Relaxed point defects in Na3BO3 (P21/c)

Each is one defect in a periodic cell, named by the atoms that it adds and removes. Nearby atoms may have rearranged, and its site needn't be the most stable one. Unless it was free, the lattice is the bulk crystal's, which may come from another functional.

F in place of one O atom (B16FNa48O47, charge +1), relaxed in r2SCAN:
112
Lattice="-11.3201 0 -0.0008 -5.2594 7.4128 7.9519 5.2594 7.4128 -7.9519" pbc="T T T"
Na 3.85 7.6 -7.594
Na -1.782 7.652 -7.578
O -5.687 6.741 -6.367
O -0.058 6.796 -6.324
Na -5.237 9.034 -5.751
Na 0.423 9.017 -5.78
B -6.274 6.21 -5.219
B -0.629 6.225 -5.191
O -7.656 6.299 -5.059
O -2.005 6.318 -4.99
Na -8.057 8.507 -4.582
Na -2.406 8.529 -4.546
O 0.147 5.435 -4.35
O -5.514 5.46 -4.332
Na 1.213 10.875 -3.723
Na -4.44 3.517 -3.599
Na 1.226 3.513 -3.613
O -6.229 9.395 -3.597
O -0.546 9.388 -3.609
Na -4.444 10.905 -3.631
Na -3.652 6.314 -3.367
Na 2.011 6.29 -3.415
O -4.063 8.53 -2.977
O 1.614 8.518 -2.977
B -5.435 8.608 -2.761
B 0.235 8.598 -2.773
O -8.435 11.747 -2.354
O -8.334 4.341 -2.335
O -2.67 4.306 -2.331
O -2.718 11.712 -2.349
Na -6.453 5.782 -2.17
Na -0.801 5.776 -2.195
Na -7.86 2.105 -1.79
Na -2.198 2.067 -1.775
Na -7.878 9.408 -1.808
Na -2.238 9.467 -1.791
O -5.992 8.023 -1.632
O -0.338 8.017 -1.649
B -8.909 4.916 -1.21
B -3.247 4.894 -1.215
B -8.804 12.289 -1.205
B -3.296 12.304 -1.237
O -10.286 4.828 -1.013
O -4.624 4.808 -1.016
O -4.675 12.226 -1.043
F -10.275 12.084 -0.9
Na -10.672 2.623 -0.572
Na -5.009 2.595 -0.572
Na -5.034 9.999 -0.566
Na -10.743 9.881 -0.542
O -8.135 5.7 -0.357
O -2.476 5.692 -0.374
O -2.513 13.1 -0.401
Na -9.914 7.194 -0.346
Na -4.254 7.202 -0.338
O -8.199 13.074 -0.326
O -8.828 9.177 0.346
O -8.813 1.735 0.368
O -3.156 1.712 0.358
Na -7.067 7.623 0.365
Na -1.422 7.605 0.37
O -3.183 9.132 0.383
Na -6.281 4.824 0.564
Na -0.622 4.83 0.567
Na -6.259 12.238 0.603
Na -0.751 12.224 0.65
O -6.665 2.606 1.032
O -1.002 2.592 1.022
O -6.676 10.032 1.027
O -1.023 10.006 1.018
B -8.044 2.524 1.22
B -2.383 2.503 1.198
B -8.053 9.942 1.217
B -2.403 9.923 1.218
O -10.962 6.82 1.648
O -5.327 6.781 1.669
Na -9.096 5.34 1.782
Na -3.452 5.324 1.75
Na -3.468 12.761 1.787
Na -9.083 12.756 1.895
Na -10.497 9.051 2.214
Na -4.851 9.051 2.198
O -8.632 3.105 2.332
O -2.971 3.093 2.309
O -8.632 10.507 2.345
O -2.971 10.52 2.334
B -11.556 6.221 2.747
B -5.892 6.212 2.799
O -12.933 6.315 2.938
O -7.259 6.329 3.042
Na -7.654 8.549 3.426
Na -13.287 8.551 3.407
Na -12.526 3.879 3.561
Na -6.885 3.882 3.624
O -10.8 5.405 3.586
O -5.113 5.409 3.636
Na -12.539 11.336 3.64
Na -6.863 11.317 3.629
O -11.448 9.415 4.365
O -5.78 9.392 4.372
Na -8.986 6.302 4.513
Na -3.269 6.354 4.451
O -9.311 8.507 5.018
O -3.622 8.521 5.019
B -10.688 8.607 5.203
B -5.001 8.599 5.205
Na -6.288 5.908 5.613
Na -11.702 5.806 5.708
O -11.281 8.005 6.309
O -5.579 7.982 6.311
Na -9.497 7.22 7.577
Na -15.136 7.306 7.617

F in place of one O atom (B16FNa48O47, charge -1), loosely relaxed in r2SCAN:
112
Lattice="-11.3201 0 -0.0008 -5.2594 7.4128 7.9519 5.2594 7.4128 -7.9519" pbc="T T T"
Na 3.84 7.595 -7.573
Na -1.752 7.69 -7.582
O -5.692 6.779 -6.386
O -0.031 6.875 -6.252
Na -5.241 9.022 -5.756
Na 0.43 9.098 -5.764
B -6.297 6.216 -5.27
B -0.628 6.236 -5.181
O -7.673 6.356 -5.081
O -2.016 6.266 -5.037
Na -2.408 8.488 -4.53
Na -8.094 8.563 -4.506
O -5.542 5.432 -4.399
O 0.14 5.425 -4.347
Na -4.428 3.528 -3.655
O -0.512 9.237 -3.69
Na -4.498 10.887 -3.708
Na 1.213 3.511 -3.609
O -6.232 9.403 -3.591
Na -3.675 6.264 -3.454
Na 2.015 6.304 -3.463
Na 1.137 10.931 -3.428
O -4.083 8.47 -3.016
O 1.637 8.499 -2.867
B 0.241 8.55 -2.75
B -5.444 8.593 -2.773
O -8.328 4.35 -2.393
O -2.975 11.848 -2.407
O -2.669 4.311 -2.336
O -8.366 11.783 -2.251
Na -6.469 5.785 -2.223
Na -0.808 5.778 -2.199
Na -7.833 2.118 -1.784
Na -2.21 2.051 -1.799
Na -7.882 9.505 -1.68
Na -1.999 9.728 -1.712
F -0.344 11.269 -1.731
O -6.013 8.02 -1.644
O -0.36 7.985 -1.635
B -8.912 4.885 -1.252
B -3.259 4.901 -1.226
B -3.389 12.386 -1.204
O -10.291 4.776 -1.065
O -4.643 4.832 -1.071
B -8.692 12.2 -0.972
O -4.717 12.281 -0.812
Na -10.683 2.585 -0.57
Na -4.996 2.639 -0.565
Na -5.02 10.035 -0.588
Na -10.476 10.003 -0.46
O -8.039 13.319 -0.489
O -8.145 5.639 -0.371
O -2.496 5.667 -0.353
Na -9.906 7.184 -0.377
Na -4.215 7.241 -0.4
O -2.518 13.15 -0.423
Na -7.033 7.564 0.339
Na -1.402 7.63 0.344
O -3.152 9.165 0.347
Na -0.604 12.138 0.313
O -8.811 1.779 0.374
O -3.152 1.763 0.363
Na -0.619 4.817 0.545
O -8.788 8.933 0.54
Na -6.262 4.841 0.563
Na -6.39 12.231 0.661
O -6.652 2.647 0.997
O -0.998 2.611 1.021
O -6.663 9.967 1.019
O -1.014 9.975 1.132
B -8.022 2.548 1.224
B -2.375 2.531 1.226
B -2.4 9.917 1.244
B -8.037 9.862 1.257
O -11 6.736 1.616
O -5.297 6.785 1.619
Na -9.116 12.68 1.692
Na -3.471 12.728 1.725
Na -9.086 5.341 1.782
Na -3.424 5.347 1.847
Na -10.475 8.984 2.228
Na -4.854 9.038 2.164
O -3.022 10.502 2.342
O -8.585 3.101 2.363
O -2.951 3.1 2.354
O -8.587 10.475 2.377
B -11.585 6.201 2.754
B -5.856 6.218 2.759
O -12.95 6.339 2.98
O -7.233 6.299 2.974
Na -13.316 8.54 3.417
Na -7.628 8.515 3.374
Na -12.531 11.31 3.53
O -10.815 5.414 3.605
O -5.072 5.461 3.616
Na -6.865 11.318 3.625
Na -12.59 3.915 3.693
Na -6.844 3.887 3.743
O -11.45 9.419 4.352
O -5.786 9.38 4.351
Na -8.972 6.336 4.458
Na -3.221 6.292 4.681
O -9.285 8.532 4.932
O -3.626 8.561 5.048
B -5.008 8.605 5.205
B -10.649 8.65 5.19
Na -6.294 5.857 5.628
Na -11.686 5.85 5.788
O -5.596 7.997 6.309
O -11.184 8.115 6.347
Na -15.101 7.287 7.58
Na -9.511 7.255 7.667

F in place of one O atom (B16FNa48O47, atomic moments summing to 0.5 μB), loosely relaxed in r2SCAN:
112
Lattice="-11.3201 0 -0.0008 -5.2594 7.4128 7.9519 5.2594 7.4128 -7.9519" pbc="T T T"
Na 3.844 7.616 -7.594
Na -1.774 7.655 -7.601
O -5.698 6.746 -6.376
O -0.047 6.83 -6.295
Na -5.22 9.002 -5.773
Na 0.416 9.072 -5.751
B -6.283 6.208 -5.234
B -0.629 6.233 -5.186
O -7.664 6.309 -5.055
O -2.007 6.313 -4.996
Na -8.056 8.525 -4.555
Na -2.379 8.529 -4.513
O 0.145 5.43 -4.352
O -5.515 5.454 -4.355
Na -4.426 3.528 -3.649
Na 1.223 3.504 -3.618
O -6.181 9.353 -3.618
O -0.524 9.415 -3.585
Na -4.437 10.895 -3.632
Na 1.235 10.928 -3.602
Na -3.655 6.3 -3.402
Na 2.01 6.292 -3.415
O 1.625 8.515 -2.955
O -4.028 8.513 -2.924
B -5.411 8.58 -2.756
B 0.249 8.612 -2.747
O -8.336 4.332 -2.353
O -8.263 11.692 -2.356
O -2.672 4.325 -2.337
O -2.752 11.747 -2.341
Na -6.46 5.765 -2.194
Na -0.801 5.776 -2.194
Na -7.874 2.086 -1.78
Na -2.231 2.082 -1.804
Na -7.873 9.4 -1.751
Na -2.185 9.527 -1.748
O -5.998 7.992 -1.644
O -0.333 8.015 -1.641
B -8.918 4.888 -1.22
B -3.256 4.899 -1.214
B -3.336 12.333 -1.227
F 0.545 12.288 -1.186
B -8.406 12.04 -1.071
O -10.294 4.785 -1.028
O -4.635 4.815 -1.035
O -4.708 12.225 -1.016
Na -10.687 2.576 -0.551
Na -5.022 2.616 -0.572
Na -5.035 9.994 -0.582
Na -10.583 10.109 -0.536
O -8.072 13.192 -0.46
O -8.147 5.661 -0.357
O -2.487 5.678 -0.354
Na -4.24 7.207 -0.357
O -2.573 13.15 -0.398
Na -9.922 7.189 -0.343
Na -1.402 7.629 0.327
O -8.823 1.71 0.377
O -3.161 1.752 0.364
Na -7.057 7.581 0.364
O -3.176 9.128 0.383
O -8.83 9.017 0.453
Na -6.273 4.82 0.574
Na -0.621 4.817 0.561
Na -6.275 12.207 0.634
Na -0.77 12.253 0.553
O -6.672 2.601 1.012
O -6.672 9.961 1.026
O -1.021 10.027 0.983
O -1.008 2.6 1.06
B -8.047 2.503 1.221
B -2.391 2.523 1.228
B -8.056 9.897 1.211
B -2.392 9.925 1.214
O -11.029 6.777 1.634
O -5.315 6.783 1.639
Na -9.099 5.319 1.787
Na -3.419 5.366 1.844
Na -9.082 12.756 1.773
Na -3.46 12.762 1.786
Na -10.514 9.025 2.187
Na -4.837 9.031 2.176
O -8.618 3.077 2.347
O -2.976 3.099 2.347
O -8.627 10.531 2.31
O -2.963 10.509 2.337
B -11.566 6.203 2.775
B -5.868 6.211 2.775
O -7.24 6.302 3.012
O -12.925 6.301 3.058
Na -13.343 8.509 3.441
Na -7.641 8.534 3.358
Na -12.497 3.862 3.574
Na -6.876 3.909 3.644
O -10.752 5.403 3.578
O -5.083 5.429 3.615
Na -12.531 11.323 3.607
Na -6.873 11.32 3.62
O -11.461 9.416 4.329
O -5.788 9.396 4.328
Na -8.94 6.317 4.505
Na -3.264 6.249 4.718
O -9.3 8.537 4.947
O -3.652 8.516 5.046
B -10.671 8.641 5.17
B -5.033 8.619 5.2
Na -6.266 5.909 5.643
Na -11.67 5.864 5.675
O -11.23 8.074 6.308
O -5.638 8.054 6.315
Na -15.176 7.161 7.515
Na -9.519 7.249 7.618
